Relaxed structures from a DFT study of gaseous WFCl4; name: tetrachlorofluorotungsten

They can include metastable forms and fragments. An ion may have rearranged or come apart. Learned potentials proposed many of the starting structures.

The cation of WFCl4 (4 Cl, 1 F and 1 W atoms, charge +1, singlet), relaxed in ωB97X-D3(BJ):
6
pbc="F F F"
W 0.006 -0.017 -0.017
F 0.42 -1.17 -1.386
Cl -1.609 -1.378 0.541
Cl 2.02 -0.339 0.763
Cl -0.342 1.522 -1.528
Cl -0.495 1.381 1.628

The anion of WFCl4 (4 Cl, 1 F and 1 W atoms, charge -1, triplet), relaxed in ωB97X-D3(BJ):
6
pbc="F F F"
W -0.026 -0.01 -0.04
F -1.032 -0.403 -1.573
Cl -1.048 -1.899 1.015
Cl 2.051 -0.918 0.259
Cl 0.904 1.845 -1.232
Cl -0.849 1.386 1.572
